Relaxed structures: Fm-3m KH(110) on P63mc ZnO(11-20)

4 cells of KH(110) on 3 of ZnO(11-20), with [001] along [1-100]; the film is strained by −0.4% and −1.9% in the plane and +0.9% along its normal. The learned potential PET-MAD placed the film on the substrate, for up to three pairs of terminations. DFT then relaxed up to 6 Å on each side of the interface, with the rest of the substrate held and the rest of the film rigid, and the same atoms of each slab alone.

The interface (40 H, 40 K, 84 O and 84 Zn atoms), relaxed in r2SCAN+rVV10:
248
Lattice="0 5.5981 0 -15.6056 0 0 0 0 53.76" pbc="T T F"
O -12.363 0.98 6.673
O -7.161 0.98 6.673
O -1.959 0.98 6.673
O -14.964 4.628 6.675
O -9.762 4.628 6.675
O -4.56 4.628 6.675
Zn -10.541 0.711 6.918
Zn -5.339 0.711 6.918
Zn -0.137 0.711 6.918
Zn -13.14 4.895 6.921
Zn -7.938 4.895 6.921
Zn -2.737 4.895 6.921
Zn -13.005 1.911 8.243
Zn -7.803 1.911 8.243
Zn -2.601 1.911 8.243
Zn -10.404 3.692 8.242
Zn -5.202 3.692 8.242
Zn 0 3.692 8.242
O -14.975 1.843 8.294
O -9.773 1.843 8.294
O -4.571 1.843 8.294
O -12.373 3.761 8.293
O -7.171 3.761 8.293
O -1.97 3.761 8.293
O -12.387 0.95 9.891
Zn -10.413 0.916 9.925
O -7.186 0.95 9.891
Zn -5.211 0.916 9.925
O -1.984 0.95 9.891
Zn -0.009 0.916 9.925
O -14.988 4.651 9.892
Zn -13.013 4.683 9.926
O -9.786 4.651 9.892
Zn -7.811 4.683 9.926
O -4.584 4.651 9.892
Zn -2.61 4.683 9.926
O -14.978 1.866 11.514
Zn -13.003 1.866 11.514
O -9.776 1.866 11.514
Zn -7.801 1.866 11.514
O -4.574 1.866 11.514
Zn -2.599 1.866 11.514
Zn -15.604 3.732 11.514
O -12.377 3.732 11.514
Zn -10.402 3.732 11.514
O -7.175 3.732 11.514
Zn -5.2 3.732 11.514
O -1.974 3.732 11.514
Zn -15.604 0.933 13.13
O -12.377 0.933 13.13
Zn -10.402 0.933 13.13
O -7.175 0.933 13.13
Zn -5.2 0.933 13.13
O -1.974 0.933 13.13
O -14.978 4.665 13.13
Zn -13.003 4.665 13.13
O -9.776 4.665 13.13
Zn -7.801 4.665 13.13
O -4.574 4.665 13.13
Zn -2.599 4.665 13.13
O -14.978 1.866 14.746
Zn -13.003 1.866 14.746
O -9.776 1.866 14.746
Zn -7.801 1.866 14.746
O -4.574 1.866 14.746
Zn -2.599 1.866 14.746
Zn -15.604 3.732 14.746
O -12.377 3.732 14.746
Zn -10.402 3.732 14.746
O -7.175 3.732 14.746
Zn -5.2 3.732 14.746
O -1.974 3.732 14.746
Zn -15.604 0.933 16.362
O -12.377 0.933 16.362
Zn -10.402 0.933 16.362
O -7.175 0.933 16.362
Zn -5.2 0.933 16.362
O -1.974 0.933 16.362
O -14.978 4.665 16.362
Zn -13.003 4.665 16.362
O -9.776 4.665 16.362
Zn -7.801 4.665 16.362
O -4.574 4.665 16.362
Zn -2.599 4.665 16.362
O -14.978 1.866 17.978
Zn -13.003 1.866 17.978
O -9.776 1.866 17.978
Zn -7.801 1.866 17.978
O -4.574 1.866 17.978
Zn -2.599 1.866 17.978
Zn -15.604 3.732 17.978
O -12.377 3.732 17.978
Zn -10.402 3.732 17.978
O -7.175 3.732 17.978
Zn -5.2 3.732 17.978
O -1.974 3.732 17.978
Zn -15.604 0.933 19.594
O -12.377 0.933 19.594
Zn -10.402 0.933 19.594
O -7.175 0.933 19.594
Zn -5.2 0.933 19.594
O -1.974 0.933 19.594
O -14.978 4.665 19.594
Zn -13.003 4.665 19.594
O -9.776 4.665 19.594
Zn -7.801 4.665 19.594
O -4.574 4.665 19.594
Zn -2.599 4.665 19.594
O -14.978 1.866 21.21
Zn -13.003 1.866 21.21
O -9.776 1.866 21.21
Zn -7.801 1.866 21.21
O -4.574 1.866 21.21
Zn -2.599 1.866 21.21
Zn -15.604 3.732 21.21
O -12.377 3.732 21.21
Zn -10.402 3.732 21.21
O -7.175 3.732 21.21
Zn -5.2 3.732 21.21
O -1.974 3.732 21.21
Zn -15.586 0.914 22.809
Zn -10.415 0.948 22.826
Zn -5.216 0.911 22.805
O -1.958 0.905 22.793
O -12.386 0.953 22.847
O -7.187 0.952 22.834
O -14.989 4.644 22.834
O -4.584 4.643 22.847
Zn -2.612 4.649 22.827
Zn -13.018 4.685 22.806
O -9.761 4.691 22.794
Zn -7.784 4.683 22.809
O -14.963 1.849 24.408
O -4.57 1.818 24.417
Zn -7.828 1.897 24.443
Zn -2.605 1.855 24.35
Zn -10.408 3.74 24.35
O -7.16 3.745 24.407
Zn -0.025 3.698 24.444
O -12.372 3.777 24.417
Zn -12.987 1.907 24.48
O -9.811 1.865 24.464
Zn -5.184 3.688 24.479
O -2.007 3.73 24.463
Zn -5.255 0.84 26.009
Zn -15.545 0.89 26.015
O -1.939 0.952 26.008
O -9.741 4.641 26.009
Zn -7.742 4.703 26.015
Zn -13.058 4.754 26.009
Zn -10.418 0.865 26.088
O -12.393 1.013 26.142
O -7.212 1.002 26.067
O -15.015 4.591 26.068
O -4.59 4.58 26.142
Zn -2.616 4.729 26.087
Zn -2.787 2.26 27.135
Zn -10.59 3.333 27.135
O -4.537 1.797 27.514
O -12.34 3.795 27.514
O -14.996 1.721 27.644
O -7.193 3.871 27.643
O -9.733 1.787 27.709
Zn -7.751 2.021 27.704
Zn -15.554 3.571 27.704
O -1.93 3.806 27.707
Zn -13.081 1.982 27.796
Zn -5.277 3.61 27.796
K -1.129 0.413 29.053
K -8.93 5.177 29.053
H -7.385 1.505 29.186
H -15.19 4.084 29.188
H -12.643 1.817 29.377
H -4.839 3.774 29.378
K -5.104 0.631 29.626
K -12.908 4.96 29.625
K -10.578 2.329 30.878
K -2.779 3.257 30.887
H -10.668 5.15 31.148
H -2.865 0.435 31.151
K -14.621 2.619 31.217
K -6.82 2.968 31.216
H -6.908 0.021 31.48
H -14.71 5.567 31.483
H -12.615 2.685 33.065
H -8.814 2.705 33.114
H -4.813 2.899 33.065
H -1.011 2.88 33.116
K -4.847 0.097 33.195
K -1.027 0.074 33.207
K -12.648 5.488 33.195
K -8.831 5.511 33.206
K -14.635 2.792 35.157
K -10.734 2.792 35.157
K -6.833 2.792 35.157
K -2.931 2.792 35.157
H -14.635 5.591 35.157
H -10.734 5.591 35.157
H -6.833 5.591 35.157
H -2.931 5.591 35.157
H -12.685 2.792 37.164
H -8.783 2.792 37.164
H -4.882 2.792 37.164
H -0.981 2.792 37.164
K -12.685 5.591 37.164
K -8.783 5.591 37.164
K -4.882 5.591 37.164
K -0.981 5.591 37.164
K -14.635 2.792 39.171
K -10.734 2.792 39.171
K -6.833 2.792 39.171
K -2.931 2.792 39.171
H -14.635 5.591 39.171
H -10.734 5.591 39.171
H -6.833 5.591 39.171
H -2.931 5.591 39.171
H -12.685 2.792 41.178
H -8.783 2.792 41.178
H -4.882 2.792 41.178
H -0.981 2.792 41.178
K -12.685 5.591 41.178
K -8.783 5.591 41.178
K -4.882 5.591 41.178
K -0.981 5.591 41.178
H -14.636 5.591 43.133
H -10.735 5.591 43.133
H -6.833 5.591 43.133
H -2.932 5.591 43.133
K -14.649 2.791 43.185
K -10.748 2.791 43.185
K -6.846 2.791 43.185
K -2.945 2.791 43.185
K -12.674 5.597 45.175
K -8.773 5.597 45.175
K -4.872 5.597 45.175
K -0.97 5.597 45.175
H -12.692 2.792 45.26
H -8.79 2.792 45.26
H -4.889 2.792 45.26
H -0.988 2.792 45.26
H -14.631 5.591 47.03
H -10.729 5.591 47.03
H -6.828 5.591 47.03
H -2.927 5.591 47.03
K -14.635 2.792 47.159
K -10.733 2.792 47.159
K -6.832 2.792 47.159
K -2.93 2.792 47.159

The strained slab of Fm-3m KH(110) alone (40 H and 40 K atoms), relaxed in r2SCAN+rVV10:
80
Lattice="0 5.5981 0 -15.6056 0 0 0 0 32" pbc="T T F"
K -12.709 5.588 7.038
K -8.812 5.597 7.047
K -4.92 5.581 7.037
K -1.013 5.596 7.031
H -12.71 2.786 7.143
H -4.917 2.778 7.14
H -1.012 2.804 7.145
H -8.827 2.798 7.15
H -14.668 5.589 8.915
H -10.769 5.586 8.927
H -6.868 5.588 8.935
H -2.967 5.582 8.914
K -14.663 2.793 8.981
K -10.762 2.786 8.988
K -6.858 2.794 8.99
K -2.967 2.786 8.981
H -12.722 2.787 11.027
H -8.82 2.783 11.029
H -4.911 2.787 11.026
H -1.017 2.775 11.021
K -12.717 5.585 10.984
K -8.818 5.586 10.984
K -4.907 5.587 10.984
K -1.015 5.577 10.971
K -14.667 2.788 12.967
K -10.766 2.788 12.967
K -6.865 2.788 12.967
K -2.963 2.788 12.967
H -14.667 5.587 12.967
H -10.766 5.587 12.967
H -6.865 5.587 12.967
H -2.963 5.587 12.967
H -12.717 2.788 14.973
H -8.815 2.788 14.973
H -4.914 2.788 14.973
H -1.012 2.788 14.973
K -12.717 5.587 14.973
K -8.815 5.587 14.973
K -4.914 5.587 14.973
K -1.012 5.587 14.973
K -14.667 2.788 16.98
K -10.766 2.788 16.98
K -6.865 2.788 16.98
K -2.963 2.788 16.98
H -14.667 5.587 16.98
H -10.766 5.587 16.98
H -6.865 5.587 16.98
H -2.963 5.587 16.98
H -12.717 2.788 18.987
H -8.815 2.788 18.987
H -4.914 2.788 18.987
H -1.012 2.788 18.987
K -12.717 5.587 18.987
K -8.815 5.587 18.987
K -4.914 5.587 18.987
K -1.012 5.587 18.987
H -14.668 5.587 20.942
H -10.767 5.587 20.942
H -6.865 5.587 20.942
H -2.964 5.587 20.942
K -14.681 2.787 20.995
K -10.78 2.787 20.995
K -6.878 2.787 20.995
K -2.977 2.787 20.995
K -12.706 5.593 22.985
K -8.805 5.593 22.985
K -4.904 5.593 22.985
K -1.002 5.593 22.985
H -12.724 2.788 23.07
H -8.822 2.788 23.07
H -4.921 2.788 23.07
H -1.02 2.788 23.07
H -14.663 5.588 24.84
H -10.761 5.588 24.84
H -6.86 5.588 24.84
H -2.959 5.588 24.84
K -14.667 2.788 24.969
K -10.765 2.788 24.969
K -6.864 2.788 24.969
K -2.962 2.788 24.969
